Relaxed structures: R3m InSe(0001) on C2/c SrAl4O7(100)

7 cells of InSe(0001) on 2 of SrAl4O7(100), with [5-4-10] along [01-1]; the film is strained by +4.0% and −2.2% in the plane and −0.5% along its normal. The learned potential PET-MAD placed the film on the substrate, for up to three pairs of terminations. DFT then relaxed up to 6 Å on each side of the interface, with the rest of the substrate held and the rest of the film rigid, and the same atoms of each slab alone.

The interface (48 Al, 42 In, 84 O, 42 Se and 12 Sr atoms), relaxed in r2SCAN+rVV10:
228
Lattice="5.5341 9.0115 0 -5.5341 9.0115 0 0 0 56" pbc="T T F"
O -2.176 8.813 6.814
O 3.358 8.813 6.814
Sr -1.154 6.594 7.103
Sr -1.154 15.606 7.103
O -0.379 2.238 7.782
O -2.256 4.504 7.775
O -0.379 11.249 7.782
O -2.256 13.515 7.775
O 0.365 4.993 7.936
Al -1.138 9.763 7.913
Al 4.396 9.763 7.913
O 0.365 14.004 7.936
Al -3.488 8.602 8.071
Al 2.046 8.602 8.071
Al -0.802 3.768 8.393
O -3.183 6.946 8.42
O 2.351 6.946 8.42
Al -0.802 12.779 8.393
O 0.226 8.619 8.529
O 0.226 17.631 8.529
Al 1.942 5.259 8.557
Al 1.942 14.27 8.557
O -2.583 9.826 8.988
O 2.951 9.826 8.988
O -0.95 3.908 10.229
O -0.95 12.92 10.229
O 1.818 4.798 10.27
O 1.818 13.81 10.27
Al 0.209 8.197 10.415
Al 0.209 17.208 10.415
Al -2.553 9.805 10.717
Al 2.981 9.805 10.717
O -0.315 6.613 10.888
O -0.315 15.625 10.888
Al 0.226 4.976 11.081
O -3.791 8.633 11.134
O 1.743 8.633 11.134
Al 0.226 13.987 11.081
O -0.965 9.263 11.165
O 4.569 9.262 11.165
Al -2.491 12.907 11.165
Al 3.043 12.907 11.165
O -2.985 11.293 11.432
O 2.549 11.293 11.432
Sr 0.548 1.714 12.655
O 0.548 4.277 12.655
O -2.219 4.734 12.655
Sr -2.219 7.298 12.655
Sr 3.315 7.298 12.655
Sr 0.548 10.725 12.655
O 0.548 13.289 12.655
O -2.219 13.746 12.655
O -0.667 8.661 14.141
O 4.867 8.661 14.141
O -3.434 9.362 14.141
O 2.1 9.362 14.141
O -1.319 2.335 14.22
Al -1.861 3.968 14.175
Al 0.906 5.043 14.175
O -4.086 6.676 14.22
O 1.448 6.676 14.22
O -1.319 11.347 14.22
Al -1.861 12.98 14.175
Al 0.906 14.055 14.175
Al -4.627 8.228 14.759
Al 0.907 8.228 14.759
Al -1.86 9.795 14.759
Al 3.674 9.795 14.759
O 2.083 4.002 15.033
O -0.684 5.009 15.033
O 2.083 13.014 15.033
O -0.684 14.021 15.033
O -4.72 8.508 16.526
O 0.814 8.508 16.526
O -1.953 9.515 16.526
O 3.581 9.515 16.526
Al 1.991 3.722 16.8
Al -0.776 5.29 16.8
Al 1.991 12.733 16.8
Al -0.776 14.301 16.8
O -1.318 6.841 17.339
O -4.085 11.182 17.339
O 1.449 11.182 17.339
O -1.318 15.853 17.339
O -1.97 4.156 17.418
O 0.797 4.856 17.418
Al -0.775 8.474 17.384
Al 4.759 8.474 17.384
Al -3.542 9.549 17.384
Al 1.992 9.549 17.384
O -1.97 13.167 17.418
O 0.797 13.867 17.418
Sr -0.418 2.792 18.904
Sr -3.185 6.22 18.904
Sr 2.349 6.22 18.904
O -3.185 8.783 18.904
O 2.349 8.783 18.904
O -0.418 9.24 18.904
O 5.116 9.24 18.904
Sr -0.418 11.803 18.904
O -2.418 11.228 20.12
O 3.124 11.234 20.134
O 1.105 4.266 20.389
O -1.608 4.887 20.429
Al -2.917 9.616 20.395
Al 2.617 9.621 20.395
O 1.106 13.273 20.385
O -1.605 13.887 20.416
Al -0.104 8.555 20.487
Al -0.098 17.561 20.477
O 0.447 15.922 20.649
O 0.445 6.918 20.703
Al -2.846 12.719 20.828
Al 2.687 12.725 20.835
Al -0.073 5.322 21.14
Al -0.072 14.341 21.127
O -1.697 8.718 21.301
O 3.846 8.721 21.285
O -4.458 9.617 21.341
O 1.07 9.634 21.336
O -2.814 12.677 22.559
O 2.709 12.704 22.568
O -0.094 4.861 23.019
Al 3.722 8.234 22.989
Al -1.821 8.266 23.02
O -0.092 13.891 22.996
O 3.307 6.547 23.071
O -2.198 6.574 23.17
Al -4.608 9.728 23.181
Al 0.938 9.759 23.182
Al -1.92 4.914 23.489
Al -1.899 13.919 23.459
Al 1.289 3.727 23.646
O -0.256 8.572 23.64
Al 1.262 12.772 23.638
O -0.236 17.507 23.611
O 0.528 2.244 23.839
O -3.154 9.013 23.814
O 2.386 8.995 23.765
O 0.534 11.278 23.85
Sr 1.228 6.882 24.331
Sr -4.251 6.934 24.54
O 2.357 4.681 24.727
O 2.307 13.698 24.748
Se -1.382 10.311 26.98
Se 2.573 11.525 27.024
Se -0.56 14.165 27.042
Se 0.893 3.835 27.128
Se -5.292 9.006 27.11
Se -2.108 6.489 27.162
Se 1.811 7.711 27.301
In 0.893 9.978 28.334
In -2.246 12.452 28.252
In 1.791 13.707 28.262
In -0.704 2.149 28.362
In 4.224 7.301 28.388
In -2.949 8.692 28.367
In 0.177 5.978 28.455
In -0.636 2.152 31.14
In -2.995 8.606 31.144
In 0.947 9.893 31.126
In -2.204 12.463 31.092
In 1.747 13.741 31.092
In 0.153 6.021 31.195
In 4.122 7.305 31.159
Se 0.995 3.848 32.379
Se -2.167 6.423 32.379
Se 1.786 7.71 32.379
Se -5.329 8.998 32.379
Se -1.376 10.285 32.379
Se 2.577 11.572 32.379
Se -0.586 14.147 32.379
Se -1.354 4.27 35.482
Se 2.599 5.557 35.482
Se -0.563 8.132 35.482
Se 3.39 9.419 35.482
Se -3.725 10.707 35.482
Se 0.228 11.994 35.482
Se 1.018 15.856 35.482
In 0.976 3.869 36.731
In -2.186 6.444 36.731
In 1.767 7.731 36.731
In -5.349 9.019 36.731
In -1.396 10.306 36.731
In 2.557 11.593 36.731
In -0.605 14.168 36.731
In 0.956 3.877 39.52
In -2.206 6.452 39.52
In 1.747 7.739 39.52
In -5.368 9.027 39.52
In -1.415 10.314 39.52
In 2.538 11.601 39.52
In -0.625 14.176 39.52
Se -1.376 4.277 40.769
Se 2.577 5.565 40.769
Se -0.586 8.139 40.769
Se 3.367 9.427 40.769
Se -3.748 10.714 40.769
Se 0.205 12.002 40.769
Se 0.995 15.864 40.769
Se -0.563 2.124 43.872
Se 0.228 5.986 43.872
Se 4.181 7.274 43.872
Se -2.935 8.561 43.872
Se 1.018 9.848 43.872
Se -2.144 12.423 43.872
Se 1.809 13.71 43.872
In -1.396 4.298 45.122
In 2.557 5.586 45.122
In -0.605 8.161 45.122
In 3.348 9.448 45.122
In -3.768 10.735 45.122
In 0.185 12.023 45.122
In 0.976 15.885 45.122
In -1.396 4.297 47.917
In 2.557 5.584 47.917
In -0.606 8.159 47.917
In 3.347 9.447 47.917
In -3.768 10.734 47.917
In 0.185 12.021 47.917
In 0.975 15.883 47.917
Se -0.565 2.123 49.167
Se 0.226 5.985 49.167
Se 4.179 7.272 49.167
Se -2.936 8.56 49.167
Se 1.017 9.847 49.167
Se -2.146 12.422 49.167
Se 1.807 13.709 49.167

The strained slab of R3m InSe(0001) alone (42 In and 42 Se atoms), relaxed in r2SCAN+rVV10:
84
Lattice="5.5341 9.0115 0 -5.5341 9.0115 0 0 0 35.84" pbc="T T F"
Se 1.002 3.849 6.881
Se -2.159 6.424 6.882
Se 1.795 7.712 6.883
Se -5.32 9 6.88
Se -1.368 10.286 6.88
Se 2.584 11.575 6.88
Se -0.578 14.149 6.882
In -0.62 2.161 8.132
In 0.171 6.023 8.132
In 4.126 7.311 8.132
In -2.99 8.598 8.131
In 0.963 9.887 8.132
In -2.2 12.46 8.131
In 1.752 13.748 8.132
In -0.627 2.161 10.926
In 0.163 6.024 10.927
In 4.116 7.311 10.927
In -2.999 8.598 10.926
In 0.953 9.885 10.926
In -2.208 12.461 10.927
In 1.744 13.748 10.927
Se 0.996 3.85 12.171
Se -2.167 6.424 12.171
Se 1.786 7.712 12.171
Se -5.329 8.999 12.171
Se -1.376 10.287 12.171
Se 2.577 11.574 12.171
Se -0.585 14.149 12.171
Se -1.353 4.271 15.274
Se 2.6 5.559 15.274
Se -0.563 8.133 15.274
Se 3.39 9.421 15.274
Se -3.725 10.708 15.274
Se 0.228 11.995 15.274
Se 1.019 15.857 15.274
In 0.976 3.871 16.523
In -2.186 6.445 16.523
In 1.767 7.733 16.523
In -5.348 9.02 16.523
In -1.396 10.307 16.523
In 2.557 11.595 16.523
In -0.605 14.17 16.523
In 0.957 3.879 19.312
In -2.205 6.453 19.312
In 1.747 7.741 19.312
In -5.368 9.028 19.312
In -1.415 10.316 19.312
In 2.538 11.603 19.312
In -0.624 14.178 19.312
Se -1.376 4.279 20.562
Se 2.577 5.566 20.562
Se -0.585 8.141 20.562
Se 3.368 9.428 20.562
Se -3.748 10.716 20.562
Se 0.205 12.003 20.562
Se 0.996 15.865 20.562
Se -0.563 2.126 23.665
Se 0.228 5.988 23.665
Se 4.181 7.275 23.665
Se -2.934 8.562 23.665
Se 1.018 9.85 23.665
Se -2.144 12.425 23.665
Se 1.809 13.712 23.665
In -1.396 4.3 24.914
In 2.557 5.587 24.914
In -0.605 8.162 24.914
In 3.348 9.449 24.914
In -3.767 10.737 24.914
In 0.186 12.024 24.914
In 0.976 15.886 24.914
In -1.396 4.298 27.71
In 2.557 5.586 27.71
In -0.605 8.161 27.71
In 3.348 9.448 27.71
In -3.768 10.735 27.71
In 0.185 12.023 27.71
In 0.976 15.885 27.71
Se -0.564 2.124 28.96
Se 0.226 5.986 28.96
Se 4.179 7.274 28.96
Se -2.936 8.561 28.96
Se 1.017 9.848 28.96
Se -2.146 12.423 28.96
Se 1.807 13.711 28.96
